Relaxed structures: Pnma Ni2Si(001) on Fm-3m Na2Te(111)

5 cells of Ni2Si(001) on 4 of Na2Te(111), with [100] along [10-1]; the film is strained by +4.0% and −4.3% in the plane and +0.8% along its normal. The learned potential PET-MAD placed the film on the substrate, for up to three pairs of terminations. DFT then relaxed up to 6 Å on each side of the interface, with the rest of the substrate held and the rest of the film rigid, and the same atoms of each slab alone.

The interface (40 Na, 80 Ni, 40 Si and 20 Te atoms), relaxed in r2SCAN+rVV10:
180
Lattice="5.1078 0 0 0 17.6938 0 0 0 46.08" pbc="T T F"
Na 2.556 1.477 6.509
Na 0.002 5.901 6.509
Na 2.556 10.324 6.509
Na 0.002 14.748 6.509
Te 0.004 2.951 7.379
Te 2.558 7.375 7.379
Te 0.004 11.798 7.379
Te 2.558 16.222 7.379
Na 0.007 0.006 8.479
Na 2.561 4.429 8.479
Na 0.007 8.853 8.479
Na 2.561 13.276 8.479
Na 5.103 2.945 10.541
Na 2.549 7.369 10.541
Na 5.103 11.792 10.541
Na 2.549 16.216 10.541
Te 0 0 11.59
Te 2.554 4.423 11.59
Te 0 8.847 11.59
Te 2.554 13.27 11.59
Na 2.554 1.474 12.633
Na 0 5.898 12.633
Na 2.554 10.321 12.633
Na 0 14.745 12.633
Na 0 0 14.718
Na 2.554 4.423 14.718
Na 0 8.847 14.718
Na 2.554 13.27 14.718
Te 2.554 1.474 15.761
Te 0 5.898 15.761
Te 2.554 10.321 15.761
Te 0 14.745 15.761
Na 0 2.949 16.803
Na 2.554 7.372 16.803
Na 0 11.796 16.803
Na 2.554 16.219 16.803
Na 2.554 1.474 18.888
Na 0 5.898 18.888
Na 2.554 10.321 18.888
Na 0 14.745 18.888
Te 0 2.949 19.931
Te 2.554 7.372 19.931
Te 0 11.796 19.931
Te 2.554 16.219 19.931
Na 2.54 13.272 20.835
Na 2.499 4.438 20.963
Na 0.044 8.858 21.004
Na 0.032 17.663 20.967
Na 0.023 11.818 22.974
Na 2.597 16.132 23.022
Na 4.926 2.956 23.102
Na 2.61 7.351 23.087
Te 2.425 13.263 23.849
Te 0.138 17.575 24.088
Te 2.126 4.441 24.192
Te 0.314 8.908 24.164
Na 2.67 1.359 24.408
Na 2.944 10.418 24.483
Na 4.906 14.64 24.794
Na 4.577 6.032 25.152
Ni 1.65 13.295 26.424
Ni 1.49 16.771 26.408
Ni 1.66 2.894 26.516
Ni 1.481 9.649 26.54
Ni 1.77 5.924 26.566
Si 2.749 7.88 27.034
Si 2.679 11.474 27.148
Si 2.795 15.074 27.08
Si 2.509 0.91 27.167
Ni 5.091 0.901 27.243
Si 3.096 4.347 27.254
Ni 0.052 7.891 27.373
Ni 5.095 11.489 27.399
Ni 0.011 15.03 27.489
Ni 0.126 4.38 27.569
Ni 3.486 9.671 28.217
Ni 3.496 16.86 28.239
Ni 3.575 2.525 28.339
Ni 3.591 6.217 28.328
Ni 3.514 13.258 28.274
Si 0.748 2.52 28.629
Si 0.726 13.23 28.591
Si 0.679 16.86 28.592
Si 0.754 6.203 28.656
Si 0.619 9.714 28.66
Ni 2.043 4.375 29.328
Ni 2.035 7.971 29.334
Ni 2.016 15.045 29.326
Ni 2.028 11.458 29.377
Ni 2.066 0.831 29.45
Ni 4.616 0.837 29.957
Ni 4.572 4.392 30.005
Ni 4.592 7.942 29.959
Ni 4.576 11.481 29.954
Ni 4.566 15.01 29.959
Si 3.251 9.709 30.543
Si 3.234 13.248 30.549
Si 3.263 2.613 30.597
Si 3.245 6.17 30.574
Si 3.257 16.77 30.557
Ni 0.978 2.62 30.924
Ni 0.983 6.168 30.927
Ni 0.967 9.704 30.931
Ni 0.965 13.245 30.906
Ni 0.964 16.769 30.917
Ni 2.642 4.395 31.838
Ni 2.65 7.942 31.834
Ni 2.65 11.474 31.839
Ni 2.643 15.009 31.832
Ni 2.65 0.843 31.864
Si 0.375 0.854 32.188
Si 0.375 4.392 32.188
Si 0.375 7.931 32.188
Si 0.375 11.47 32.188
Si 0.375 15.009 32.188
Ni 4.152 2.627 32.811
Ni 4.152 6.166 32.811
Ni 4.152 9.705 32.811
Ni 4.152 13.244 32.811
Ni 4.152 16.782 32.811
Ni 1.596 2.625 33.47
Ni 1.596 6.164 33.47
Ni 1.596 9.703 33.47
Ni 1.596 13.242 33.47
Ni 1.596 16.78 33.47
Si 2.926 0.852 34.094
Si 2.926 4.391 34.094
Si 2.926 7.93 34.094
Si 2.926 11.469 34.094
Si 2.926 15.007 34.094
Ni 0.103 0.867 34.458
Ni 0.103 4.406 34.458
Ni 0.103 7.944 34.458
Ni 0.103 11.483 34.458
Ni 0.103 15.022 34.458
Ni 3.58 2.628 35.337
Ni 3.58 6.167 35.337
Ni 3.58 9.705 35.337
Ni 3.58 13.244 35.337
Ni 3.58 16.783 35.337
Si 0.747 2.632 35.728
Si 0.747 6.171 35.728
Si 0.747 9.71 35.728
Si 0.747 13.249 35.728
Si 0.747 16.787 35.728
Ni 2.092 0.861 36.329
Ni 2.092 4.4 36.329
Ni 2.092 7.938 36.329
Ni 2.092 11.477 36.329
Ni 2.092 15.016 36.329
Ni 4.661 0.861 36.953
Ni 4.661 4.399 36.953
Ni 4.661 7.938 36.953
Ni 4.661 11.477 36.953
Ni 4.661 15.016 36.953
Si 3.272 2.629 37.582
Si 3.272 6.168 37.582
Si 3.272 9.707 37.582
Si 3.272 13.245 37.582
Si 3.272 16.784 37.582
Ni 1.058 2.629 38.007
Ni 1.058 6.168 38.007
Ni 1.058 9.707 38.007
Ni 1.058 13.246 38.007
Ni 1.058 16.784 38.007
Ni 2.663 0.859 38.861
Ni 2.663 4.398 38.861
Ni 2.663 7.937 38.861
Ni 2.663 11.476 38.861
Ni 2.663 15.014 38.861
Si 0.396 0.858 39.27
Si 0.396 4.397 39.27
Si 0.396 7.936 39.27
Si 0.396 11.475 39.27
Si 0.396 15.013 39.27
Ni 4.213 2.627 39.609
Ni 4.213 6.166 39.609
Ni 4.213 9.705 39.609
Ni 4.213 13.244 39.609
Ni 4.213 16.783 39.609

The strained slab of Pnma Ni2Si(001) alone (80 Ni and 40 Si atoms), relaxed in r2SCAN+rVV10:
120
Lattice="5.1078 0 0 0 17.6938 0 0 0 26.88" pbc="T T F"
Ni 1.546 2.619 6.954
Ni 1.546 6.158 6.953
Ni 1.546 9.696 6.954
Ni 1.546 13.236 6.954
Ni 1.546 16.774 6.953
Si 2.848 0.85 7.28
Si 2.848 4.389 7.28
Si 2.848 7.927 7.28
Si 2.847 11.466 7.28
Si 2.848 15.005 7.28
Ni 0.002 0.85 7.728
Ni 0.002 4.389 7.729
Ni 0.002 7.927 7.729
Ni 0.002 11.466 7.728
Ni 0.002 15.005 7.729
Ni 3.519 2.619 8.562
Ni 3.519 6.158 8.562
Ni 3.519 9.697 8.562
Ni 3.519 13.235 8.562
Ni 3.519 16.774 8.562
Si 0.637 2.619 8.987
Si 0.638 6.158 8.987
Si 0.638 9.697 8.987
Si 0.638 13.235 8.987
Si 0.638 16.774 8.987
Ni 2.03 0.85 9.605
Ni 2.03 4.388 9.605
Ni 2.03 7.927 9.605
Ni 2.03 11.466 9.605
Ni 2.03 15.005 9.605
Ni 4.565 0.849 10.264
Ni 4.565 4.388 10.264
Ni 4.565 7.927 10.264
Ni 4.565 11.466 10.264
Ni 4.565 15.005 10.264
Si 3.207 2.619 10.839
Si 3.207 6.158 10.839
Si 3.207 9.697 10.839
Si 3.207 13.236 10.839
Si 3.207 16.774 10.839
Ni 0.944 2.618 11.236
Ni 0.944 6.157 11.236
Ni 0.944 9.696 11.236
Ni 0.944 13.235 11.236
Ni 0.944 16.773 11.236
Ni 2.606 0.85 12.124
Ni 2.606 4.389 12.124
Ni 2.606 7.928 12.124
Ni 2.606 11.467 12.124
Ni 2.606 15.005 12.124
Si 0.33 0.849 12.487
Si 0.33 4.388 12.487
Si 0.33 7.926 12.487
Si 0.33 11.465 12.487
Si 0.33 15.004 12.487
Ni 4.107 2.623 13.11
Ni 4.107 6.161 13.11
Ni 4.107 9.7 13.11
Ni 4.107 13.239 13.11
Ni 4.107 16.777 13.11
Ni 1.551 2.621 13.769
Ni 1.551 6.159 13.769
Ni 1.551 9.698 13.769
Ni 1.551 13.237 13.769
Ni 1.551 16.776 13.769
Si 2.882 0.848 14.393
Si 2.882 4.386 14.393
Si 2.882 7.925 14.393
Si 2.882 11.464 14.393
Si 2.882 15.003 14.393
Ni 0.058 0.862 14.756
Ni 0.058 4.401 14.756
Ni 0.058 7.94 14.756
Ni 0.058 11.478 14.756
Ni 0.058 15.017 14.756
Ni 3.536 2.623 15.635
Ni 3.536 6.162 15.635
Ni 3.536 9.7 15.635
Ni 3.536 13.239 15.635
Ni 3.536 16.778 15.635
Si 0.703 2.628 16.027
Si 0.703 6.166 16.027
Si 0.703 9.705 16.027
Si 0.703 13.244 16.027
Si 0.703 16.783 16.027
Ni 2.047 0.856 16.628
Ni 2.047 4.395 16.628
Ni 2.047 7.934 16.628
Ni 2.047 11.472 16.628
Ni 2.047 15.011 16.628
Ni 4.617 0.856 17.251
Ni 4.617 4.394 17.251
Ni 4.617 7.933 17.251
Ni 4.617 11.472 17.251
Ni 4.617 15.011 17.251
Si 3.228 2.624 17.88
Si 3.228 6.163 17.88
Si 3.228 9.702 17.88
Si 3.228 13.241 17.88
Si 3.228 16.779 17.88
Ni 1.014 2.625 18.306
Ni 1.014 6.163 18.306
Ni 1.014 9.702 18.306
Ni 1.014 13.241 18.306
Ni 1.014 16.78 18.306
Ni 2.619 0.855 19.16
Ni 2.619 4.393 19.16
Ni 2.619 7.932 19.16
Ni 2.619 11.471 19.16
Ni 2.619 15.01 19.16
Si 0.352 0.854 19.568
Si 0.352 4.392 19.568
Si 0.352 7.931 19.568
Si 0.352 11.47 19.568
Si 0.352 15.009 19.568
Ni 4.169 2.623 19.908
Ni 4.169 6.162 19.908
Ni 4.169 9.7 19.908
Ni 4.169 13.239 19.908
Ni 4.169 16.778 19.908

The interface (40 Na, 80 Ni, 40 Si and 20 Te atoms), relaxed in r2SCAN+rVV10:
180
Lattice="5.1078 0 0 0 17.6938 0 0 0 48" pbc="T T F"
Na 2.556 1.477 7.449
Na 0.002 5.901 7.449
Na 2.556 10.324 7.449
Na 0.002 14.748 7.449
Te 0.004 2.951 8.319
Te 2.558 7.375 8.319
Te 0.004 11.798 8.319
Te 2.558 16.222 8.319
Na 0.007 0.006 9.419
Na 2.561 4.429 9.419
Na 0.007 8.853 9.419
Na 2.561 13.276 9.419
Na 5.103 2.945 11.482
Na 2.549 7.369 11.482
Na 5.103 11.792 11.482
Na 2.549 16.216 11.482
Te 0 0 12.53
Te 2.554 4.423 12.53
Te 0 8.847 12.53
Te 2.554 13.27 12.53
Na 2.554 1.474 13.573
Na 0 5.898 13.573
Na 2.554 10.321 13.573
Na 0 14.745 13.573
Na 0 0 15.658
Na 2.554 4.423 15.658
Na 0 8.847 15.658
Na 2.554 13.27 15.658
Te 2.554 1.474 16.701
Te 0 5.898 16.701
Te 2.554 10.321 16.701
Te 0 14.745 16.701
Na 0 2.949 17.743
Na 2.554 7.372 17.743
Na 0 11.796 17.743
Na 2.554 16.219 17.743
Na 2.554 1.474 19.828
Na 0 5.898 19.828
Na 2.554 10.321 19.828
Na 0 14.745 19.828
Te 0 2.949 20.871
Te 2.554 7.372 20.871
Te 0 11.796 20.871
Te 2.554 16.219 20.871
Na 2.52 13.268 21.805
Na 0.043 17.674 21.818
Na 0.023 8.883 21.879
Na 2.499 4.419 21.983
Na 5.039 11.939 23.921
Na 2.729 16.174 23.882
Na 5.01 2.811 24.095
Na 2.555 7.535 24.088
Te 2.371 13.378 24.857
Te 0.276 17.54 24.88
Te 0.176 9.051 25.006
Te 2.239 4.367 25.211
Na 4.859 6.007 25.276
Na 2.733 10.643 25.672
Na 2.796 1.143 25.776
Na 4.971 14.755 25.795
Ni 1.48 12.993 27.467
Ni 1.3 16.764 27.513
Ni 1.483 2.788 27.59
Ni 1.539 5.736 27.565
Ni 1.283 9.356 27.581
Si 4.319 12.961 27.938
Si 4.13 16.683 27.917
Si 4.38 2.499 27.992
Si 4.168 9.428 27.958
Si 4.411 5.959 28.054
Ni 2.914 14.802 28.516
Ni 2.917 0.782 28.575
Ni 2.927 7.654 28.587
Ni 2.925 11.248 28.563
Ni 3.05 4.226 28.717
Ni 0.3 14.86 28.959
Ni 0.337 0.707 29.147
Ni 0.333 11.23 29.084
Ni 0.342 7.721 29.197
Ni 0.36 4.223 29.323
Si 1.674 13.064 29.704
Si 1.724 16.585 29.697
Si 1.73 2.439 29.794
Si 1.737 5.981 29.798
Si 1.745 9.504 29.756
Ni 4.005 9.513 30.233
Ni 4.015 13.061 30.187
Ni 4.007 16.59 30.194
Ni 4.003 2.422 30.261
Ni 4.001 5.996 30.29
Ni 2.338 0.641 31.048
Ni 2.343 11.304 31.032
Ni 2.35 14.821 31.018
Ni 2.338 4.205 31.098
Ni 2.345 7.758 31.071
Si 4.626 0.649 31.447
Si 4.633 11.298 31.424
Si 4.648 14.824 31.404
Si 4.599 4.202 31.487
Si 4.629 7.763 31.469
Ni 0.859 2.424 32.045
Ni 0.861 9.535 32.031
Ni 0.87 13.063 32.018
Ni 0.862 16.578 32.019
Ni 0.86 5.983 32.051
Ni 3.401 2.429 32.745
Ni 3.404 9.524 32.74
Ni 3.412 13.058 32.712
Ni 3.409 16.585 32.725
Ni 3.4 5.981 32.757
Si 2.086 0.664 33.33
Si 2.086 4.203 33.33
Si 2.086 7.742 33.33
Si 2.086 11.28 33.33
Si 2.086 14.819 33.33
Ni 4.912 0.678 33.694
Ni 4.912 4.217 33.694
Ni 4.912 7.755 33.694
Ni 4.912 11.294 33.694
Ni 4.912 14.833 33.694
Ni 1.437 2.446 34.587
Ni 1.437 5.985 34.587
Ni 1.437 9.523 34.587
Ni 1.437 13.062 34.587
Ni 1.437 16.601 34.587
Si 4.263 2.46 34.952
Si 4.263 5.999 34.952
Si 4.263 9.538 34.952
Si 4.263 13.076 34.952
Si 4.263 16.615 34.952
Ni 2.932 0.686 35.575
Ni 2.932 4.225 35.575
Ni 2.932 7.764 35.575
Ni 2.932 11.303 35.575
Ni 2.932 14.841 35.575
Ni 0.385 0.686 36.197
Ni 0.385 4.224 36.197
Ni 0.385 7.763 36.197
Ni 0.385 11.302 36.197
Ni 0.385 14.841 36.197
Si 1.689 2.455 36.878
Si 1.689 5.994 36.878
Si 1.689 9.532 36.878
Si 1.689 13.071 36.878
Si 1.689 16.61 36.878
Ni 4.005 2.455 37.199
Ni 4.005 5.994 37.199
Ni 4.005 9.533 37.199
Ni 4.005 13.072 37.199
Ni 4.005 16.611 37.199
Ni 2.374 0.685 38.084
Ni 2.374 4.224 38.084
Ni 2.374 7.763 38.084
Ni 2.374 11.302 38.084
Ni 2.374 14.841 38.084
Si 4.73 0.686 38.43
Si 4.73 4.225 38.43
Si 4.73 7.764 38.43
Si 4.73 11.302 38.43
Si 4.73 14.841 38.43
Ni 0.958 2.455 39.239
Ni 0.958 5.994 39.239
Ni 0.958 9.533 39.239
Ni 0.958 13.071 39.239
Ni 0.958 16.61 39.239
Ni 3.467 2.456 39.654
Ni 3.467 5.995 39.654
Ni 3.467 9.533 39.654
Ni 3.467 13.072 39.654
Ni 3.467 16.611 39.654
Si 2.169 0.686 40.396
Si 2.169 4.225 40.396
Si 2.169 7.764 40.396
Si 2.169 11.303 40.396
Si 2.169 14.841 40.396
Ni 4.941 0.685 40.598
Ni 4.941 4.224 40.598
Ni 4.941 7.763 40.598
Ni 4.941 11.302 40.598
Ni 4.941 14.841 40.598

The strained slab of Pnma Ni2Si(001) alone (80 Ni and 40 Si atoms), relaxed in r2SCAN+rVV10:
120
Lattice="5.1078 0 0 0 17.6938 0 0 0 25.92" pbc="T T F"
Ni 1.394 2.439 6.492
Ni 1.394 5.978 6.492
Ni 1.395 9.516 6.492
Ni 1.394 13.055 6.492
Ni 1.394 16.594 6.492
Si 4.181 2.439 6.711
Si 4.181 5.978 6.711
Si 4.181 9.516 6.711
Si 4.181 13.055 6.711
Si 4.181 16.594 6.711
Ni 2.87 0.67 7.409
Ni 2.869 4.208 7.409
Ni 2.87 7.747 7.409
Ni 2.87 11.286 7.409
Ni 2.87 14.825 7.409
Ni 0.269 0.669 7.857
Ni 0.269 4.208 7.856
Ni 0.269 7.747 7.858
Ni 0.269 11.286 7.856
Ni 0.269 14.825 7.856
Si 1.646 2.439 8.657
Si 1.646 5.977 8.657
Si 1.646 9.517 8.657
Si 1.646 13.055 8.657
Si 1.646 16.594 8.657
Ni 3.994 2.439 9.021
Ni 3.994 5.978 9.021
Ni 3.994 9.517 9.021
Ni 3.994 13.055 9.021
Ni 3.993 16.594 9.021
Ni 2.354 0.669 9.884
Ni 2.354 4.208 9.884
Ni 2.354 7.747 9.884
Ni 2.354 11.286 9.884
Ni 2.354 14.824 9.884
Si 4.643 0.67 10.243
Si 4.643 4.208 10.243
Si 4.643 7.747 10.243
Si 4.643 11.286 10.243
Si 4.643 14.825 10.243
Ni 0.856 2.439 10.874
Ni 0.856 5.978 10.874
Ni 0.856 9.517 10.874
Ni 0.856 13.056 10.874
Ni 0.856 16.595 10.874
Ni 3.416 2.438 11.549
Ni 3.416 5.977 11.549
Ni 3.416 9.515 11.549
Ni 3.416 13.054 11.549
Ni 3.416 16.593 11.549
Si 2.091 0.664 12.151
Si 2.091 4.203 12.151
Si 2.091 7.741 12.151
Si 2.091 11.28 12.151
Si 2.091 14.819 12.151
Ni 4.917 0.678 12.515
Ni 4.917 4.216 12.515
Ni 4.917 7.755 12.515
Ni 4.917 11.294 12.515
Ni 4.917 14.833 12.515
Ni 1.442 2.446 13.408
Ni 1.442 5.984 13.408
Ni 1.442 9.523 13.408
Ni 1.442 13.062 13.408
Ni 1.442 16.601 13.408
Si 4.268 2.46 13.772
Si 4.268 5.999 13.772
Si 4.268 9.537 13.772
Si 4.268 13.076 13.772
Si 4.268 16.615 13.772
Ni 2.937 0.686 14.396
Ni 2.937 4.225 14.396
Ni 2.937 7.764 14.396
Ni 2.937 11.303 14.396
Ni 2.937 14.841 14.396
Ni 0.39 0.685 15.018
Ni 0.39 4.224 15.018
Ni 0.39 7.763 15.018
Ni 0.39 11.302 15.018
Ni 0.39 14.841 15.018
Si 1.694 2.455 15.698
Si 1.694 5.994 15.698
Si 1.694 9.532 15.698
Si 1.694 13.071 15.698
Si 1.694 16.61 15.698
Ni 4.01 2.455 16.019
Ni 4.01 5.994 16.019
Ni 4.01 9.533 16.019
Ni 4.01 13.072 16.019
Ni 4.01 16.61 16.019
Ni 2.379 0.685 16.905
Ni 2.379 4.224 16.905
Ni 2.379 7.763 16.905
Ni 2.379 11.302 16.905
Ni 2.379 14.84 16.905
Si 4.735 0.686 17.251
Si 4.735 4.225 17.251
Si 4.735 7.763 17.251
Si 4.735 11.302 17.251
Si 4.735 14.841 17.251
Ni 0.964 2.455 18.059
Ni 0.964 5.994 18.059
Ni 0.964 9.533 18.059
Ni 0.964 13.071 18.059
Ni 0.964 16.61 18.059
Ni 3.473 2.456 18.474
Ni 3.473 5.995 18.474
Ni 3.473 9.533 18.474
Ni 3.473 13.072 18.474
Ni 3.473 16.611 18.474
Si 2.174 0.686 19.217
Si 2.174 4.225 19.217
Si 2.174 7.764 19.217
Si 2.174 11.302 19.217
Si 2.174 14.841 19.217
Ni 4.946 0.685 19.419
Ni 4.946 4.224 19.419
Ni 4.946 7.763 19.419
Ni 4.946 11.302 19.419
Ni 4.946 14.84 19.419
